Relaxed structures: amorphous Ge20Te32S24Se24

A learned potential made each cell by melting and quenching, and DFT then relaxed it at 0 K.

A cell of the glass, with its volume free (20 Ge, 24 S, 24 Se and 32 Te atoms), relaxed in r2SCAN+rVV10:
100
Lattice="14.7423 0 0 0 14.7423 0 0 0 14.7423" pbc="T T T"
Se 14.664 12.839 0.097
Se 12.191 2.983 0.399
Se 7.373 11.525 0.417
Te 3.23 10.544 0.563
Ge 13.275 10.989 0.646
Ge 4.609 1.017 0.69
Te 3.405 5.385 0.697
Se 6.656 14.64 1.156
S 14.338 5.975 1.313
S 11.37 11.526 1.708
S 14.422 9.498 1.802
Ge 13.271 4.192 2.141
Te 4.88 9.024 2.068
Te 8.149 3.34 2.335
S 3.373 1.701 2.379
Ge 1.417 10.834 2.408
Se 0.575 13.075 2.351
Te 11.236 7.526 2.523
Te 1.619 6.339 2.581
Te 6.63 11.036 2.8
Te 8.532 7.51 2.999
S 14.587 2.652 3.094
S 6.051 4.155 3.236
Te 11.472 5.079 3.806
Ge 4.937 2.312 3.888
Se 8.84 1.831 4.143
Te 9.447 13.12 4.22
Te 12.1 13.76 4.27
Te 6.365 0.296 4.686
Te 1.999 10.209 4.848
Te 12.162 10.12 4.911
Te 0.078 8.276 5.104
Te 3.9 13.465 5.098
Se 9.682 10.672 5.234
Ge 14.124 2.7 5.272
Se 3.394 3.035 5.509
Te 8.69 6.712 5.631
S 0.432 0.762 5.707
S 11.939 2.549 5.774
Te 4.452 6.729 5.827
Te 5.486 11.437 6.055
Se 0.153 4.741 6.205
Ge 11.667 0.37 6.419
Ge 4.835 4.379 6.841
Se 7.154 3.817 6.87
S 12.233 7.263 6.913
Te 6.629 8.055 6.924
S 9.483 0.128 6.952
Se 12.91 10.937 7.23
Ge 13.104 5.355 7.678
Ge 0.108 0.482 7.903
Se 11.174 4.015 8.123
Se 0.957 8.426 8.143
Se 5.223 0.71 8.219
Ge 13.323 8.796 8.163
S 1.718 13.763 8.345
S 12.737 14.565 8.318
Te 4.424 10.335 8.405
Ge 7.116 2.137 8.563
S 3.631 4.207 8.741
Se 9.274 1.231 8.949
Se 0.478 2.534 8.98
Te 9.231 12.177 9.139
S 10.415 5.507 9.625
Ge 4.501 2.371 9.744
S 14.076 5.592 9.689
Te 8.129 9.767 9.849
S 5.959 10.822 10.217
Te 11.981 8.841 10.401
S 6.495 3.043 10.514
Ge 1.315 13.188 10.476
Ge 12.246 6.291 10.719
Se 5.307 6.651 10.678
Te 1.508 8.965 10.67
Te 14.548 11.154 10.847
Ge 14.431 1.903 11.121
Te 11.093 12.712 11.059
Te 2.815 5.798 11.294
S 3.336 12.656 11.301
Se 12.117 2.368 11.43
Se 3.073 1.76 11.486
S 14.668 14.491 11.678
Se 6.423 14.244 12.024
Te 9.233 3.819 12.279
Ge 4.093 14.506 12.273
Te 5.986 8.091 12.548
S 0.466 3.328 12.691
S 12.575 5.978 12.921
Ge 13.042 3.787 13.078
Se 9.979 13.105 13.313
Te 2.344 7.153 13.549
S 12.34 10.023 13.603
Se 9.26 1.7 13.728
Ge 7.022 0.992 13.792
Te 9.178 5.945 13.963
S 5.496 2.618 14.114
Se 6.692 6.376 14.348
S 3.209 14.418 14.33
Ge 10.51 11.048 14.402
Se 8.659 9.593 14.538

A cell of the glass, with its volume free (20 Ge, 24 S, 24 Se and 32 Te atoms), relaxed in r2SCAN+rVV10:
100
Lattice="14.6469 0 0 0 14.6469 0 0 0 14.6469" pbc="T T T"
Te 12.042 4.059 0.028
Ge 3.828 6.598 0.031
Se 5.332 4.766 0.159
Se 0.557 11.684 0.162
S 0.153 0.518 0.794
Te 0.835 9.213 0.875
Ge 6.587 8.506 1.128
Se 7.084 10.818 1.065
Te 11.931 6.928 1.246
S 8.798 4.766 1.497
Se 2.254 6.209 1.744
Ge 8.581 0.012 1.85
Te 11.522 9.777 1.88
S 6.415 14.363 2.318
S 3.31 1.582 2.351
Se 3.371 12.364 2.397
S 9.786 12.897 2.543
Ge 1.104 1.489 2.596
S 9.551 1.735 2.894
S 0.351 3.526 2.943
S 13.591 6.525 2.919
Te 2.618 8.596 2.956
Ge 8.355 11.232 3.034
Ge 7.39 5.064 3.211
Te 12.663 2.927 3.261
Se 6.012 3.106 3.324
Te 6.178 7.365 3.454
Te 14.097 10.89 3.499
Ge 3.135 14.343 3.596
Se 9.782 9.47 3.736
S 1.019 0.057 4.311
Ge 8 2.349 4.4
Te 2.206 11.177 4.504
Ge 6.453 13.878 4.523
Te 12.495 5.361 4.758
Se 6.98 11.608 4.949
Se 8.733 4.49 5.123
Te 3.591 4.77 5.424
Se 1.873 6.83 5.373
S 4.467 14.443 5.384
Te 13.211 12.166 5.8
Se 7.86 0.546 5.923
Te 12.026 0.691 6.222
Te 13.497 7.954 6.263
Te 11.551 9.869 6.92
Se 11.097 2.933 7.046
Te 0.352 3.664 6.979
Te 0.783 10.14 7.148
Se 9.802 7.703 7.287
Te 2.618 7.969 7.602
Te 4.522 5.102 7.954
Se 1.884 1.918 8.114
Te 11.002 13.798 8.275
S 6.481 8.416 8.404
Te 1.924 12.57 8.395
Te 12.869 3.775 8.723
Te 7.016 2.818 8.891
Se 8.561 4.809 8.88
Ge 8.624 8.686 9.022
S 5.547 11.88 8.961
Ge 2.804 3.664 9.426
Se 9.056 11.021 9.437
Te 12.389 10.029 9.691
Te 13.864 7.632 9.752
Ge 3.589 11.437 9.95
Te 13.04 14.081 10.091
Se 8.415 1.063 10.169
S 3.317 9.172 10.215
Se 4.761 0.387 10.346
S 1.085 4.852 10.314
Ge 5.478 8.48 10.391
Ge 7.006 11.469 10.571
Ge 7.88 5.916 10.861
S 9.159 7.736 10.998
Se 5.542 6.275 11.233
S 3.835 3.306 11.429
Ge 6.738 0.325 11.665
Se 1.064 0.515 11.65
S 6.396 9.804 11.901
Te 12.198 1.236 11.997
Ge 3.24 14.266 11.996
S 3.385 12.029 12.114
Ge 2.233 4.617 12.233
Te 11.605 5.361 12.33
S 7.267 12.886 12.271
Te 13.741 7.152 12.442
Te 0 11.141 12.397
Se 8.416 4.336 12.552
S 2.704 6.736 12.735
Te 10.529 12.151 12.83
Se 12.294 10.214 12.866
Ge 1.507 1.331 13.838
Se 6.648 1.293 13.88
S 3.566 0.427 14.053
Te 11.906 14.066 14.141
Se 1.239 3.682 14.154
S 8.76 0.614 14.315
S 8.062 7.666 14.317
Ge 7.574 5.5 14.441
S 4.653 8.658 14.638

A cell of the glass, with its volume free (20 Ge, 24 S, 24 Se and 32 Te atoms), relaxed in r2SCAN+rVV10:
100
Lattice="14.6435 0 0 0 14.6435 0 0 0 14.6435" pbc="T T T"
S 12.003 2.131 0.087
Se 10.529 9.311 0.118
S 12.516 6.184 0.176
Te 2.058 9.31 0.327
Te 10.023 12.949 0.399
S 0.47 0.473 0.782
Se 5.421 8.736 1.287
Ge 13.497 13.642 1.26
Se 4.433 1.227 1.363
Te 6.085 4.825 1.459
Se 8.36 1.78 1.997
Te 2.649 2.924 1.984
Te 9.295 8.158 2.298
Te 7.345 10.112 2.276
Se 0.208 12.02 2.3
Te 10.721 4.776 2.461
Se 4.325 12.157 2.521
Te 11.614 0.006 2.801
Te 4.991 6.852 2.949
Te 14.306 7.056 3.121
Ge 4.23 14.433 3.263
Te 8.347 4.073 3.648
Te 8.044 14.485 3.559
Te 12.872 3.482 3.711
Se 1.571 8.578 3.848
Te 11.852 10.403 3.827
S 2.228 0.059 4.245
Se 3.341 3.715 4.286
Ge 13.72 12.075 4.414
Te 4.044 11.124 4.809
Se 5.91 0.227 4.9
Te 8.103 6.823 4.923
Se 13.039 14.302 4.899
Te 14.019 5.351 5.329
Se 6.402 10.208 5.357
Ge 2.545 1.838 5.561
Te 10.783 6.89 5.658
Ge 0.838 9.579 5.893
S 0.693 11.813 5.948
Te 10.275 10.137 6.126
Te 10.403 2.608 6.398
Se 6.63 3.536 6.545
S 0.579 2.039 6.657
S 13.642 8.747 6.84
Te 9.568 12.784 6.849
S 3.268 5.093 7.181
Se 3.889 1.379 7.476
S 2.316 8.974 7.482
Te 5.765 10.425 7.905
Ge 8.33 2.712 8.015
Te 12.127 3.828 8.102
Ge 5.277 4.622 8.114
Te 10.838 6.279 8.34
Ge 1.776 1.665 8.523
Ge 0.441 8.304 8.517
S 0.109 6.113 8.741
Te 8.359 10.479 8.836
Te 11.483 13.262 8.805
S 6.268 6.497 8.854
Se 7.738 0.54 8.965
Ge 2.122 5.221 9.1
S 1.22 14.322 9.407
Te 5.346 13.433 9.713
S 1.353 3.3 9.992
S 8.569 3.778 9.988
S 4.936 3.659 10.104
S 3.682 11.709 10.264
Se 0.314 9.72 10.414
S 3.056 6.659 10.502
Ge 5.136 5.839 10.682
Te 11.032 11.463 10.767
Ge 8.237 1.761 10.939
Te 8.184 8.561 10.966
Se 12.364 4.234 11.549
Se 10.373 0.985 11.637
Ge 1.408 14.615 11.625
S 12.004 8.08 11.655
S 14.079 0.983 11.907
Ge 4.974 0.081 11.972
Ge 14.131 8.409 12.22
S 3.085 1.301 12.258
S 0.615 6.499 12.41
Ge 3.291 11.792 12.445
Te 8.851 12.589 12.383
Te 7.033 10.432 12.574
Se 6.67 1.591 12.739
Se 9.21 6.138 12.691
S 1.226 12.657 12.695
Se 5.805 6.406 12.824
Ge 10.953 2.902 12.916
S 3.307 9.618 12.942
Ge 13.718 5.155 13.253
Ge 11.056 7.395 13.584
Se 4.934 13.007 13.671
Se 9.074 4.055 13.83
Ge 14.072 1.786 13.984
Se 12.357 12.854 13.968
S 0.539 3.715 14.139
Te 4.077 4.905 14.152
Se 14.322 9.775 14.153

A cell of the glass, with its volume free (20 Ge, 24 S, 24 Se and 32 Te atoms), relaxed in r2SCAN+rVV10:
100
Lattice="14.6723 0 0 0 14.6723 0 0 0 14.6723" pbc="T T T"
Se 1.114 2.627 0.236
Ge 12.041 0.819 0.617
Te 2.713 4.659 0.559
S 13.982 14.339 0.565
Te 11.89 10.261 0.747
S 8.421 3.267 1.31
Te 14.012 7.856 1.361
Te 5.106 10.666 1.373
Se 12.275 3.057 1.5
Te 3.694 8.261 1.589
Te 7.061 13.407 1.641
S 10.445 14.287 1.643
Te 0.924 10.883 2.126
Ge 9.52 7.626 2.18
S 7.483 6.673 2.505
Te 0.562 5.654 2.715
Ge 14.545 14.227 2.743
S 10.749 5.829 2.774
S 1.786 13.123 2.829
Ge 8.75 4.836 2.859
Te 4.237 1.893 2.975
Se 5.246 4.231 3.226
S 0.23 1.626 3.513
Te 6.334 0.345 3.798
Ge 11.068 14.213 3.78
Se 9.591 9.271 3.899
Se 11.923 9.577 4.077
Te 5.557 11.29 4.061
Se 13.075 13.024 4.157
Te 2.429 6.733 4.485
Se 11.184 1.752 4.634
Se 8.596 3.966 5.045
S 12.806 7.823 5.079
Te 5.904 8.797 5.143
Te 9.189 13.016 5.123
Ge 13.472 1.932 5.2
Ge 6.265 4.103 5.386
S 13.604 4.123 5.573
Se 2.479 3.183 5.818
Te 1.727 9.987 5.797
S 5.888 2.23 6.54
Te 1.64 12.617 6.531
Se 1.049 6.668 6.647
S 5.736 5.839 6.732
Ge 0.726 4.328 6.906
S 14.011 0.746 6.986
Ge 11.966 7.992 7.184
Te 4.019 9.21 7.153
S 10.074 6.783 7.322
Te 10.33 13.975 7.47
Ge 3.93 2.626 7.594
Se 12.207 10.331 7.573
Se 8.257 10.467 7.584
Se 11.161 3.142 8.141
Se 3.357 0.436 8.166
Ge 13.279 2.091 8.628
Ge 6.134 4.888 8.73
Se 13.258 6.654 8.677
S 7.935 3.573 8.833
Ge 11.201 5.448 8.756
Ge 9.562 11.954 8.926
Te 0.83 12.524 9.132
Se 0.357 3.632 9.155
Te 6.419 10.004 9.314
S 4.19 3.954 9.362
Se 11.45 10.686 9.778
Te 1.367 8.299 9.923
S 13.04 0.615 10.23
S 6.713 6.239 10.407
Ge 3.435 0.178 10.501
Se 3.02 12.482 10.467
S 8.488 13.07 10.544
Ge 8.354 4.717 10.744
Se 10.402 5.897 10.95
S 5.457 0.778 11.264
Te 3.599 9.056 11.299
Se 7.828 9.343 11.376
S 1.821 1.368 11.503
Te 14.13 8.62 11.945
Te 12.649 2.422 12.005
Ge 7.85 11.593 12.115
Se 8.222 2.977 12.335
Te 3.754 6.435 12.29
Te 14.494 11.329 12.496
Se 5.571 11.983 12.767
Se 10.993 0.905 13.174
Te 11.321 11.814 13.215
Ge 5.465 14.327 13.193
Ge 2.808 1.793 13.465
S 4.298 3.433 13.537
S 8.319 6.262 13.642
Te 1.091 6.887 13.841
S 8.984 11.943 13.978
Ge 9.138 4.29 14.106
Te 11.809 4.474 14.132
Te 1.897 11.012 14.265
S 3.536 14.507 14.298
Se 7.278 0.49 14.449
Te 10.052 8.245 14.4
Te 5.377 6.817 14.601

A cell of the glass, with its volume free (20 Ge, 24 S, 24 Se and 32 Te atoms), relaxed in r2SCAN+rVV10:
100
Lattice="14.7467 0 0 0 14.7467 0 0 0 14.7467" pbc="T T T"
Se 3.807 3.372 0.101
Te 1.192 9.652 0.17
Se 12.128 12.019 0.169
S 9.448 5.962 0.283
S 12.737 7.969 0.575
Te 5.186 12.421 1.202
S 12.331 4.379 1.425
Ge 11.306 6.51 1.365
Se 9.262 9.503 1.435
Te 9.899 0.281 1.571
Ge 14.592 4.923 1.558
Se 0.908 2.835 1.857
Se 5.223 0.128 1.966
Se 6.778 3.21 2.208
Te 12.87 11.122 2.424
Te 8.912 12.723 2.812
Te 13.716 14.094 2.75
Te 9.198 2.522 2.979
Te 1.608 13.355 2.977
S 14.714 6.245 3.333
Se 14.097 1.966 3.397
S 11.015 7.153 3.453
Te 7.013 6.994 3.575
Te 4.653 8.382 3.776
Te 6.125 4.47 4.287
Ge 12.763 6.1 4.433
Te 10.81 11.648 4.46
Se 2.807 2.998 4.743
S 11.99 4.094 5.053
S 1.857 9.835 5.589
Te 1.87 14.079 5.634
Se 4.95 11.944 5.698
Te 9.978 0.619 5.754
Se 7.873 9.511 5.809
Te 0.583 3.207 5.899
Ge 5.482 9.645 5.901
Te 5.759 0.723 6.088
Se 2.814 6.258 6.186
Te 10.057 4.949 6.338
Se 13.394 7.384 6.283
Ge 2.7 11.764 6.421
Te 8.419 11.924 6.48
Te 8.044 2.037 7.032
Ge 2.62 8.383 7.162
Te 13.597 13.36 7.215
Te 3.941 2.458 7.313
Ge 11.765 6.373 7.711
Se 13.549 10.873 7.765
S 4.668 8.953 7.879
Te 1.695 4.774 8.013
S 7.832 6.195 8.07
Te 11.13 14.336 8.194
Te 12.349 2.78 8.439
S 10.962 8.305 8.55
S 2.523 11.858 8.661
S 1.157 8.35 8.884
Ge 0.773 10.567 9.109
Te 9.226 11.495 9.145
S 12.769 5.103 9.231
Te 5.305 13.948 9.156
Te 0.167 1.843 9.369
Ge 8.996 7.719 9.363
Se 7.663 9.624 9.834
Te 3.789 1.307 10.079
Ge 7.346 5.465 10.154
S 6.94 3.293 10.374
S 5.542 6.699 10.637
Te 10.972 2.299 11.092
S 9.137 6.335 11.152
Te 11.944 12.67 11.231
S 0.635 11.139 11.285
Te 5.984 12.614 11.464
Ge 13.442 1.473 11.572
Se 2.545 7.521 11.691
S 13.725 8.249 11.836
Te 9.684 13.913 12.217
Ge 5.992 3.333 12.415
Ge 0.939 9.191 12.367
Se 4.163 11.063 12.383
S 3.755 3.548 12.637
S 12.07 5.43 12.618
Se 13.559 14.071 12.606
Ge 5.822 6.778 12.849
S 10.388 9.004 12.891
Se 3.074 0.04 13.358
S 6.628 1.452 13.426
Ge 13.488 6.85 13.521
Se 14.296 2.53 13.553
S 6.866 4.987 13.643
Se 8.45 12.097 13.582
Se 10.329 2.398 13.796
Se 3.688 7.234 13.753
S 6.859 8.479 13.825
Ge 12.253 3.646 13.928
Ge 3.407 12.557 14.067
Se 0.778 5.907 14.33
Ge 8.975 8.039 14.329
Ge 10.204 10.725 14.374
Ge 4.728 1.146 14.633
Se 1.1 12.165 14.604

A cell of the glass, with its volume free (20 Ge, 24 S, 24 Se and 32 Te atoms), relaxed in r2SCAN+rVV10:
100
Lattice="14.588 0 0 0 14.588 0 0 0 14.588" pbc="T T T"
Te 4.902 3.711 0.256
Te 2.09 6.937 0.31
Te 3.517 11.145 0.331
Se 1.772 2.286 0.541
S 9.24 1.148 0.583
Te 10.403 6.589 0.631
Te 6.013 10.287 1.041
Te 0.677 0.059 1.303
Te 12.042 2.739 1.439
Te 5.766 7.559 1.455
Se 11.221 13.187 1.91
Te 8.445 5.117 2.023
Se 13.714 9.078 2.043
Te 14.037 4.529 2.229
Te 9.487 9.243 2.359
S 7.401 13.24 2.367
Te 5.404 1.859 2.478
Ge 9.259 14.477 2.455
Te 2.607 5.553 2.587
Se 2.648 10.147 2.63
Te 0.413 11.132 3.064
S 14.231 0.897 3.326
Se 5.912 4.185 3.544
Ge 11.819 9.042 3.475
S 9.372 1.42 4.049
S 2.526 13.725 4.011
Te 5.896 7.76 4.235
Te 8.625 7.418 4.497
S 5.262 11.634 4.527
Ge 6.671 13.377 4.485
Te 1.245 6.921 4.639
S 11.792 7.032 4.567
S 5.678 0.69 4.942
Ge 1.243 0.76 4.895
Se 2.536 2.791 4.923
Se 11.893 10.721 5.147
S 13.138 3.068 5.457
Ge 3.574 12.61 5.641
Te 6.949 3.365 5.745
Te 10.784 4.119 5.756
Ge 9.64 0.198 5.928
Se 8.476 12.738 5.917
S 11.753 14.103 6.033
Te 3.198 6.331 6.477
Se 13.495 9.611 6.456
Se 8.294 5.356 6.559
Ge 13.025 1.258 6.697
Ge 12.169 7.643 6.713
Se 2.119 11.016 6.662
S 0.416 0.202 6.884
Ge 2.586 3.823 7.071
Se 4.521 13.506 7.608
Se 8.76 1.347 7.826
Ge 10.555 2.932 8.033
S 13.193 6.091 7.959
S 10.296 7.765 7.967
Se 4.43 2.737 8.149
S 0.771 3.631 8.346
Se 5.216 9.639 8.43
Ge 3.632 11.438 8.459
S 12.368 1.862 8.745
Se 5.486 6.323 8.921
Ge 11.319 6.165 9.214
Se 1.659 7.724 9.155
S 10.064 4.361 9.67
Ge 3.967 8.01 9.673
Ge 4.784 4.281 9.911
Te 13.14 9.888 9.937
Te 6.869 12.616 10.032
S 2.618 0.933 10.068
Se 10.746 12.616 10.182
Se 14.225 13.447 10.247
Ge 1.69 2.96 10.266
Se 9.033 9.116 10.555
Se 2.98 11.986 10.684
Te 6.286 1.063 10.805
S 6.545 3.593 11.052
S 2.987 4.53 11.204
Te 0.659 8.858 11.345
S 8.674 1.088 11.437
S 11.705 6.605 11.37
Ge 11.261 8.811 11.37
Ge 8.889 13.446 11.405
Ge 1.009 0.315 11.504
Se 14.58 2.461 11.827
Te 5.175 11.196 11.791
Ge 12.456 13.036 11.768
S 3.947 8.139 11.915
Te 6.059 7.095 12.689
Te 7.778 9.322 12.817
S 11.921 0.332 12.922
S 1.905 13.834 13.234
Se 8.934 12.465 13.547
Se 11.377 9.559 13.649
Te 13.256 11.258 13.569
Te 3.634 1.09 13.789
Te 11.281 4.187 13.869
Te 7.513 4.262 14.059
Te 14.054 5.924 14.435
Ge 10.499 14.047 14.403
